Relaxed surfaces of TiMo2C2In2 (P63/mmc)

Miller indices refer to the conventional cell with roughly a = 3.1 Å, c = 24.8 Å. A slab's termination, or an adsorbate's site, needn't be the most stable one. Unless it was free, the lattice is the bulk crystal's, which may come from another functional.

A (11-20) slab (20 C, 20 In, 20 Mo and 10 Ti atoms), relaxed in r2SCAN:
70
Lattice="5.3322 0 0 0 24.7213 0 0 0 20.8571" pbc="T T F"
In 0.285 4.675 7.077
In 0.285 7.686 7.077
In 5.047 17.036 7.077
In 5.047 20.046 7.077
C 3.631 1.315 7.367
C 3.631 11.046 7.367
C 1.701 13.675 7.367
C 1.701 23.406 7.367
Ti 0 0 7.545
Ti 0 12.361 7.545
Mo 2.031 2.416 7.598
Mo 2.031 9.945 7.598
Mo 3.301 14.776 7.598
Mo 3.301 22.306 7.598
In 2.885 4.786 8.762
In 2.885 7.575 8.762
In 2.447 17.147 8.762
In 2.447 19.935 8.762
Ti 2.666 0 8.912
C 0.916 1.274 8.883
Mo 4.474 2.395 8.871
Mo 4.474 9.966 8.871
C 0.916 11.087 8.883
Ti 2.666 12.361 8.912
C 4.416 13.635 8.883
Mo 0.858 14.755 8.871
Mo 0.858 22.327 8.871
C 4.416 23.447 8.883
Ti 0 0 10.429
C 3.607 1.283 10.429
Mo 1.851 2.424 10.429
In 0.159 4.762 10.429
In 0.159 7.598 10.429
Mo 1.851 9.937 10.429
C 3.607 11.078 10.429
Ti 0 12.361 10.429
C 1.725 13.644 10.429
Mo 3.481 14.785 10.429
In 5.173 17.123 10.429
In 5.173 19.959 10.429
Mo 3.481 22.297 10.429
C 1.725 23.438 10.429
Ti 2.666 0 11.945
Ti 2.666 12.361 11.945
C 0.916 1.274 11.974
Mo 4.474 2.395 11.986
Mo 4.474 9.966 11.986
C 0.916 11.087 11.974
C 4.416 13.635 11.974
Mo 0.858 14.755 11.986
Mo 0.858 22.327 11.986
C 4.416 23.447 11.974
In 2.885 4.786 12.095
In 2.885 7.575 12.095
In 2.447 17.147 12.095
In 2.447 19.935 12.095
Ti 0 0 13.312
Mo 2.031 2.416 13.259
Mo 2.031 9.945 13.259
Ti 0 12.361 13.312
Mo 3.301 14.776 13.259
Mo 3.301 22.306 13.259
C 3.631 1.315 13.49
C 3.631 11.046 13.49
C 1.701 13.675 13.49
C 1.701 23.406 13.49
In 0.285 4.675 13.78
In 0.285 7.686 13.78
In 5.047 17.036 13.78
In 5.047 20.046 13.78

A (11-20) slab with H added as an adsorbate (20 C, 1 H, 20 In, 20 Mo and 10 Ti atoms), relaxed in r2SCAN with the first 42 atoms held:
71
Lattice="5.3322 0 0 0 24.7213 0 0 0 20.8571" pbc="T T F"
In 0.285 4.675 5.827
In 0.285 7.686 5.827
In 5.047 17.036 5.827
In 5.047 20.046 5.827
C 3.631 1.315 6.117
C 3.631 11.046 6.117
C 1.701 13.675 6.117
C 1.701 23.406 6.117
Ti 0 0 6.295
Mo 2.031 2.416 6.348
Mo 2.031 9.945 6.348
Ti 0 12.361 6.295
Mo 3.301 14.776 6.348
Mo 3.301 22.306 6.348
In 2.885 4.786 7.512
In 2.885 7.575 7.512
In 2.447 17.147 7.512
In 2.447 19.935 7.512
C 0.916 1.274 7.633
Mo 4.474 2.395 7.621
Mo 4.474 9.966 7.621
C 0.916 11.087 7.633
C 4.416 13.635 7.633
Mo 0.858 14.755 7.621
Mo 0.858 22.327 7.621
C 4.416 23.447 7.633
Ti 2.666 0 7.662
Ti 2.666 12.361 7.662
Ti 0 0 9.179
C 3.607 1.283 9.179
Mo 1.851 2.424 9.179
In 0.159 4.762 9.179
In 0.159 7.598 9.179
Mo 1.851 9.937 9.179
C 3.607 11.078 9.179
Ti 0 12.361 9.179
C 1.725 13.644 9.179
Mo 3.481 14.785 9.179
In 5.173 17.123 9.179
In 5.173 19.959 9.179
Mo 3.481 22.297 9.179
C 1.725 23.438 9.179
C 0.915 1.275 10.697
Mo 4.469 2.412 10.71
Mo 4.475 9.966 10.735
C 0.916 11.086 10.724
Ti 2.665 12.36 10.698
C 4.413 13.635 10.722
Mo 0.857 14.755 10.736
Mo 0.844 22.334 10.738
C 4.435 23.463 10.731
Ti 2.695 24.715 10.697
In 2.887 7.562 10.848
In 2.45 17.145 10.848
In 2.442 19.935 10.846
In 2.875 4.77 10.866
Mo 1.966 2.385 12.042
Mo 2.035 9.942 12.005
Mo 3.301 14.776 12.011
Mo 3.341 22.3 11.992
Ti 0.068 0.081 12.118
Ti 5.33 12.361 12.06
C 3.607 1.306 12.186
C 3.631 11.047 12.239
C 1.701 13.672 12.237
C 1.734 23.376 12.204
In 0.26 4.691 12.514
In 0.281 7.697 12.53
In 5.051 17.025 12.536
In 5.065 20.028 12.512
H 1.126 1.299 13.238

A (11-20) slab with H added as an adsorbate (20 C, 1 H, 20 In, 20 Mo and 10 Ti atoms), relaxed in r2SCAN with the first 42 atoms held:
71
Lattice="5.3322 0 0 0 24.7213 0 0 0 20.8571" pbc="T T F"
In 0.285 4.675 5.827
In 0.285 7.686 5.827
In 5.047 17.036 5.827
In 5.047 20.046 5.827
C 3.631 1.315 6.117
C 3.631 11.046 6.117
C 1.701 13.675 6.117
C 1.701 23.406 6.117
Ti 0 0 6.295
Mo 2.031 2.416 6.348
Mo 2.031 9.945 6.348
Ti 0 12.361 6.295
Mo 3.301 14.776 6.348
Mo 3.301 22.306 6.348
In 2.885 4.786 7.512
In 2.885 7.575 7.512
In 2.447 17.147 7.512
In 2.447 19.935 7.512
C 0.916 1.274 7.633
Mo 4.474 2.395 7.621
Mo 4.474 9.966 7.621
C 0.916 11.087 7.633
C 4.416 13.635 7.633
Mo 0.858 14.755 7.621
Mo 0.858 22.327 7.621
C 4.416 23.447 7.633
Ti 2.666 0 7.662
Ti 2.666 12.361 7.662
Ti 0 0 9.179
C 3.607 1.283 9.179
Mo 1.851 2.424 9.179
In 0.159 4.762 9.179
In 0.159 7.598 9.179
Mo 1.851 9.937 9.179
C 3.607 11.078 9.179
Ti 0 12.361 9.179
C 1.725 13.644 9.179
Mo 3.481 14.785 9.179
In 5.173 17.123 9.179
In 5.173 19.959 9.179
Mo 3.481 22.297 9.179
C 1.725 23.438 9.179
Ti 2.666 -0.002 10.698
C 0.918 1.273 10.723
Mo 4.476 2.392 10.739
Mo 4.475 9.967 10.735
C 0.912 11.088 10.723
Ti 2.663 12.361 10.698
C 4.391 13.65 10.74
Mo 0.858 22.325 10.733
C 4.412 23.442 10.724
In 2.884 4.785 10.846
In 2.885 7.573 10.845
Mo 0.843 14.758 10.751
In 2.493 17.114 10.84
In 2.429 19.919 10.847
Mo 2.032 2.415 12.009
Mo 2.027 9.941 12.005
Mo 3.294 22.291 12.007
Ti 5.328 12.354 12.064
Mo 3.308 14.762 12.108
Ti 0.001 24.718 12.06
C 3.631 1.309 12.239
C 3.626 11.048 12.234
C 1.698 13.674 12.222
C 1.703 23.406 12.239
In 0.287 4.673 12.527
In 0.284 7.682 12.528
In 5.093 17.052 12.466
In 5.011 20.052 12.577
H 3.986 15.58 13.569
